Relaxed surfaces of AgRh2Se4 (Fd-3m)

Miller indices refer to the conventional cell with roughly a = 10.6 Å. A slab's termination, or an adsorbate's site, needn't be the most stable one. Unless it was free, the lattice is the bulk crystal's, which may come from another functional.

A (311) slab (8 Ag, 16 Rh and 32 Se atoms), relaxed in r2SCAN+rVV10 with the first 22 atoms held:
56
Lattice="7.4455 0 0 -3.7227 12.3469 0 0 0 27.099" pbc="T T F"
Rh 0 3.367 11.311
Rh 3.723 3.367 11.311
Rh 1.861 9.541 11.311
Ag -1.861 7.296 11.708
Se 1.861 4.917 11.867
Se 5.584 4.782 12.152
Se 0.223 11.157 12.247
Se 3.5 11.157 12.247
Rh 5.584 0.561 12.898
Se -0.223 2.312 13.55
Se 3.945 2.312 13.55
Se 1.861 8.687 13.644
Se -1.861 8.553 13.929
Ag 1.861 6.173 14.089
Rh 5.584 3.929 14.486
Rh 0 10.102 14.486
Rh 3.723 10.102 14.486
Ag 1.861 1.684 14.882
Se 1.861 11.651 15.042
Se -1.861 11.517 15.327
Se -0.223 5.545 15.422
Se 3.945 5.545 15.422
Se -1.902 7.742 7.254
Se 2.101 0.416 7.402
Se 1.843 7.495 7.569
Ag 5.706 5.393 8.113
Rh 0 8.993 8.224
Rh 3.662 9.032 8.192
Rh 2.109 2.529 8.47
Se -1.881 10.537 8.689
Ag 4.257 0.616 8.788
Se 1.79 10.549 8.946
Se 0.391 4.278 8.982
Se 3.521 4.432 9.05
Rh 1.879 6.189 9.733
Se 0.239 7.931 10.341
Se 3.48 7.968 10.322
Se 5.562 1.787 10.706
Se 1.856 1.896 10.711
Ag -1.857 11.656 10.952
Rh -1.889 7.272 16.059
Se -0.283 9.041 16.762
Se 3.952 9.053 16.785
Se 1.941 3.1 16.944
Se 5.66 3.123 16.858
Ag 5.724 0.556 17.286
Rh 0.056 4.548 17.604
Rh 3.799 4.511 17.63
Rh -1.864 10.799 17.578
Ag 1.829 8.09 17.748
Se -1.825 6.062 18.291
Se 3.485 0.04 18.47
Se 0.445 0.136 18.616
Se 1.996 5.718 18.816
Rh 2.043 1.909 18.927
Se 0.817 3.807 19.889

A (100) slab (8 Ag, 16 Rh and 32 Se atoms), relaxed in r2SCAN+rVV10 with the first 26 atoms held:
56
Lattice="7.4455 0 0 0 14.8909 0 0 0 24.9295" pbc="T T F"
Se 3.723 0.223 10.991
Se 3.723 3.5 10.991
Se 3.723 7.668 10.991
Se 3.723 10.945 10.991
Rh 1.861 1.861 11.149
Rh 5.584 1.861 11.149
Rh 1.861 9.307 11.149
Rh 5.584 9.307 11.149
Se 0 0.223 11.306
Se 0 3.5 11.306
Se 0 7.668 11.306
Se 0 10.945 11.306
Ag 3.723 5.584 12.465
Ag 3.723 13.03 12.465
Se 1.639 1.861 13.623
Se 5.807 1.861 13.623
Se 1.639 9.307 13.623
Se 5.807 9.307 13.623
Rh 0 0 13.781
Rh 0 3.723 13.781
Rh 0 7.445 13.781
Rh 0 11.168 13.781
Se 1.639 5.584 13.938
Se 5.807 5.584 13.938
Se 1.639 13.03 13.938
Se 5.807 13.03 13.938
Ag 0 1.861 7.584
Se 2.189 5.715 8.334
Se 5.256 5.715 8.334
Se 2.189 12.899 8.334
Se 5.256 12.899 8.334
Se 2.194 1.861 8.616
Se 5.252 1.861 8.616
Rh 3.723 7.694 8.632
Se 1.879 9.307 8.639
Se 5.566 9.307 8.639
Rh 3.723 10.92 8.632
Rh 3.723 3.873 8.669
Rh 3.723 14.74 8.669
Ag 0 5.597 9.716
Ag 0 13.017 9.716
Ag 3.723 9.307 15.111
Ag 3.723 1.861 15.247
Se 0 4.122 16.325
Rh 1.896 5.714 16.255
Rh 5.549 5.714 16.255
Se 0 7.371 16.311
Se 0 11.243 16.311
Rh 1.896 12.9 16.255
Rh 5.549 12.9 16.255
Se 0 14.492 16.325
Se 3.723 4.098 16.575
Se 3.723 7.25 16.6
Se 3.723 11.363 16.6
Se 3.723 14.516 16.575
Ag 0 1.861 17.192

A (110) slab (6 Ag, 12 Rh and 24 Se atoms), relaxed in r2SCAN+rVV10 with the first 14 atoms held:
42
Lattice="7.4455 0 0 0 10.5295 0 0 0 23.9295" pbc="T T F"
Rh 0 0 10.923
Rh 3.723 0 10.923
Se 3.945 2.475 10.923
Se 7.223 2.475 10.923
Ag 1.861 3.949 10.923
Ag 5.584 6.581 10.923
Se 0.223 8.055 10.923
Se 3.5 8.055 10.923
Se 5.584 0.157 12.561
Se 1.861 10.372 12.561
Rh 5.584 2.632 12.784
Rh 1.861 7.897 12.784
Se 5.584 5.107 13.007
Se 1.861 5.422 13.007
Se 3.994 2.903 7.088
Se 7.16 2.903 7.076
Se 0.299 7.624 7.064
Se 3.465 7.629 7.1
Rh 0.007 5.264 7.448
Rh 3.73 5.265 7.46
Ag 1.849 1.811 7.774
Ag 5.617 8.718 7.775
Se 5.597 5.111 8.868
Se 1.863 5.417 8.867
Rh 5.583 2.663 9.033
Rh 1.863 7.864 9.033
Se 5.579 0.185 9.287
Se 1.866 10.345 9.287
Se 3.783 7.738 14.357
Se 3.752 2.824 14.462
Se 7.11 2.776 14.733
Rh 0.002 5.253 14.679
Rh 3.721 5.299 14.666
Se 0.36 7.735 14.741
Ag 1.629 1.065 14.861
Ag 5.896 9.483 14.866
Rh 2.332 7.712 16.149
Rh 5.235 2.685 16.243
Se 5.597 5.114 16.376
Se 1.846 5.331 16.378
Se 2.55 10.033 16.727
Se 4.914 0.349 16.799

A (310) slab (14 Ag, 28 Rh and 56 Se atoms), relaxed in r2SCAN+rVV10 with the first 38 atoms held:
98
Lattice="10.5295 0 0 0 16.6486 0 0 0 25.5204" pbc="T T F"
Rh 5.265 0 10.629
Rh 0 8.324 10.629
Se 8.055 8.125 10.729
Se 7.74 16.449 10.729
Se 5.107 2.398 11.263
Se 0.157 10.722 11.263
Rh 2.632 2.497 11.462
Ag 3.949 6.659 11.462
Rh 2.632 10.822 11.462
Ag 1.316 14.984 11.462
Se 0.157 2.597 11.661
Se 5.107 10.921 11.661
Se 8.055 5.194 12.195
Se 7.74 13.518 12.195
Rh 0 4.995 12.294
Rh 5.265 13.319 12.294
Se 2.475 4.795 12.394
Se 2.79 13.12 12.394
Se 10.372 7.392 12.927
Se 5.422 15.717 12.927
Ag 6.581 3.33 13.127
Rh 7.897 7.492 13.127
Ag 9.213 11.654 13.127
Rh 7.897 15.816 13.127
Se 5.422 7.591 13.326
Se 10.372 15.916 13.326
Se 2.475 1.864 13.859
Se 2.79 10.188 13.859
Rh 0 1.665 13.959
Rh 5.265 9.989 13.959
Se 8.055 1.466 14.059
Se 7.74 9.79 14.059
Se 0.157 4.063 14.592
Se 5.107 12.387 14.592
Ag 3.949 0 14.791
Rh 2.632 4.162 14.791
Ag 1.316 8.324 14.791
Rh 2.632 12.486 14.791
Se 3.308 6.945 7.095
Se 1.957 15.269 7.095
Se 7.305 5.928 7.363
Se 8.489 14.253 7.363
Se 0.015 1.15 7.523
Se 5.25 9.475 7.523
Rh 5.453 7.129 8.081
Rh 10.341 15.453 8.081
Se 4.859 0.813 8.244
Se 0.406 9.138 8.244
Rh 2.321 0.675 8.311
Rh 2.943 8.999 8.311
Se 7.552 3.595 8.598
Ag 1.867 5.476 8.562
Se 8.242 11.92 8.598
Ag 3.398 13.8 8.562
Se 2.7 3.064 9.003
Rh 5.152 3.16 9.009
Se 2.565 11.388 9.003
Rh 0.113 11.484 9.009
Ag 9.259 1.684 9.679
Ag 6.535 10.009 9.679
Se 5.359 5.477 9.792
Rh 7.803 5.807 9.817
Se 10.435 13.802 9.792
Rh 7.991 14.132 9.817
Se 10.331 5.922 9.964
Se 5.463 14.246 9.964
Se 2.805 0.177 10.591
Se 2.46 8.501 10.591
Se 5.116 4.306 14.981
Se 0.149 12.63 14.981
Se 2.771 6.457 15.56
Se 7.721 6.857 15.573
Se 2.494 14.781 15.56
Se 8.074 15.182 15.573
Rh 5.204 6.639 15.717
Rh 0.061 14.963 15.717
Rh 7.917 0.892 16.317
Rh 7.877 9.216 16.317
Se 10.419 0.823 16.355
Se 5.375 9.147 16.355
Se 5.499 0.986 16.63
Ag 9.323 5.108 16.585
Se 10.295 9.311 16.63
Ag 6.471 13.433 16.585
Rh 5.39 3.383 17.133
Rh 10.404 11.707 17.133
Se 2.911 3.444 17.17
Se 2.353 11.769 17.17
Se 7.807 3.074 17.382
Se 7.987 11.398 17.382
Ag 0.282 3.051 17.786
Rh 2.903 5.759 17.761
Ag 4.982 11.375 17.786
Rh 2.362 14.083 17.761
Se 5.334 5.697 18.052
Se 10.46 14.021 18.052
Se 0.674 5.577 18.496
Se 4.59 13.901 18.496

A (100) slab (4 Ag, 8 Rh and 16 Se atoms), relaxed in r2SCAN+rVV10 with the first 14 atoms held:
28
Lattice="7.4455 0 0 0 7.4455 0 0 0 23.7708" pbc="T T F"
Se 1.861 2.084 9.832
Se 1.861 5.361 9.832
Rh 0 3.723 9.99
Rh 3.723 3.723 9.99
Se 5.584 2.084 10.147
Se 5.584 5.361 10.147
Ag 1.861 0 11.306
Se 3.945 3.723 12.465
Se 7.223 3.723 12.465
Rh 5.584 1.861 12.622
Rh 5.584 5.584 12.622
Se 3.945 0 12.78
Se 7.223 0 12.78
Ag 1.861 3.723 13.938
Se 0.303 0 7.18
Se 3.42 0 7.18
Rh 1.861 1.864 7.528
Se 0.183 3.723 7.462
Se 3.54 3.723 7.462
Rh 1.861 5.582 7.528
Ag 5.584 0 8.563
Rh 0.063 0 15.115
Rh 3.66 0 15.115
Se 5.584 1.566 15.157
Se 5.584 5.88 15.157
Se 1.861 1.6 15.413
Se 1.861 5.845 15.413
Ag 5.584 3.723 16.262

A (511) slab (12 Ag, 24 Rh and 48 Se atoms), relaxed in r2SCAN+rVV10 with the first 30 atoms held:
84
Lattice="7.4455 0 0 -3.7227 19.3439 0 0 0 26.1427" pbc="T T F"
Se 5.584 5.116 10.837
Rh 1.861 16.836 11.253
Se 1.861 9.213 11.668
Se 0.223 18.585 11.911
Se 3.5 18.585 11.911
Se 5.584 9.127 11.972
Ag -1.861 14.687 12.013
Rh 5.584 1.075 12.266
Rh 0 10.747 12.266
Rh 3.723 10.747 12.266
Ag 1.861 6.806 12.519
Se -0.223 2.909 12.621
Se 3.945 2.909 12.621
Se 1.861 12.366 12.56
Se -1.861 12.281 12.864
Rh 5.584 4.657 13.279
Se 1.861 16.377 13.695
Se -0.223 6.405 13.937
Se 3.945 6.405 13.937
Ag 1.861 2.508 14.039
Se -1.861 16.291 13.998
Rh 5.584 8.239 14.292
Rh 0 17.911 14.292
Rh 3.723 17.911 14.292
Ag 1.861 13.971 14.546
Se 5.584 0.187 14.587
Se -0.223 10.073 14.647
Se 3.945 10.073 14.647
Se 1.861 0.101 14.89
Rh -1.861 11.821 15.306
Rh 1.861 2.671 7.419
Se -1.861 14.243 7.448
Se 0.181 4.252 7.831
Se 3.542 4.252 7.831
Se 1.861 14.025 7.829
Ag 5.584 0.214 8.341
Rh -0.023 15.613 8.321
Rh 3.746 15.613 8.321
Se -1.861 17.253 8.342
Rh 1.861 6.023 8.385
Se 0.289 7.867 8.588
Se 3.433 7.867 8.588
Se 1.861 17.144 8.709
Ag -1.861 12.152 8.771
Rh 1.861 9.546 9.334
Se 1.861 2.02 9.672
Ag 5.584 7.547 9.935
Se 0.25 11.381 9.859
Se 3.473 11.381 9.859
Se 5.584 2.03 9.962
Rh 0.019 3.607 10.255
Rh 3.704 3.607 10.255
Rh 1.861 13.256 10.25
Ag -1.861 18.792 10.38
Se 1.861 5.176 10.582
Se 0.236 15.067 10.59
Se 3.487 15.067 10.59
Se 5.584 4.241 15.8
Se 1.861 4.18 15.917
Se -0.239 13.604 15.957
Se 3.962 13.604 15.957
Ag 1.861 9.902 16.152
Rh 0.08 5.79 16.318
Rh 3.643 5.79 16.318
Rh -1.861 15.401 16.31
Ag 5.584 1.79 16.557
Se 5.584 7.312 16.628
Se 1.861 7.417 16.603
Se -0.245 17.266 16.697
Se 3.968 17.266 16.697
Rh -1.861 19.09 17.218
Se -1.861 11.553 17.846
Ag 1.861 16.505 17.801
Se 0.275 1.44 17.884
Se 3.447 1.44 17.884
Rh 1.861 3.225 18.072
Se 1.861 11.478 18.122
Ag 5.584 9.144 18.23
Rh 0.019 13.082 18.231
Rh 3.703 13.082 18.231
Se 0.642 5.282 18.742
Se 3.081 5.282 18.742
Se -1.861 14.673 18.745
Se 1.861 14.428 19.143

A (311) slab (8 Ag, 16 Rh and 32 Se atoms), relaxed in r2SCAN+rVV10 with the first 20 atoms held:
56
Lattice="7.4455 0 0 -3.7227 12.3469 0 0 0 27.9402" pbc="T T F"
Ag 5.584 0.561 11.613
Se -1.861 10.529 11.772
Se 1.861 10.395 12.057
Se 0.223 4.423 12.152
Se 3.5 4.423 12.152
Rh 1.861 6.173 12.803
Se 1.861 1.952 13.55
Se 0.223 7.924 13.455
Se 3.5 7.924 13.455
Se 5.584 1.818 13.834
Ag -1.861 11.786 13.994
Rh 0 3.367 14.391
Rh 3.723 3.367 14.391
Rh 1.861 9.541 14.391
Ag -1.861 7.296 14.788
Se 1.861 4.917 14.947
Se 5.584 4.782 15.232
Se 0.223 11.157 15.327
Se 3.5 11.157 15.327
Rh 5.584 0.561 15.978
Se 5.584 0.85 7.084
Se 1.861 0.575 7.366
Rh -0.016 2.047 8.164
Rh 3.739 2.047 8.164
Se 5.584 3.607 8.553
Ag 1.861 11.276 8.675
Se 1.861 3.499 8.769
Ag 1.861 5.944 8.79
Se -0.26 9.919 8.941
Se 3.982 9.919 8.941
Rh -1.861 11.697 9.621
Se 0.266 1.104 10.299
Se 3.457 1.104 10.299
Se -1.861 7.583 10.349
Ag 5.584 5.024 10.712
Se 1.861 7.482 10.679
Rh 1.861 2.755 11.222
Rh -0.034 8.986 11.219
Rh 3.756 8.986 11.219
Se -0.253 2.334 16.661
Se 3.976 2.334 16.661
Se 1.861 8.688 16.731
Se -1.861 8.601 16.964
Ag 1.861 6.143 17.207
Rh 5.584 4.063 17.467
Rh 0.014 10.095 17.541
Rh 3.709 10.095 17.541
Ag 1.861 1.595 17.769
Se 1.861 11.688 18.165
Se -1.861 11.5 18.438
Se -0.282 5.583 18.488
Se 4.005 5.583 18.488
Rh -1.861 7.369 18.969
Se -0.166 8.997 19.811
Se 3.888 8.997 19.811
Rh -1.861 10.44 20.528
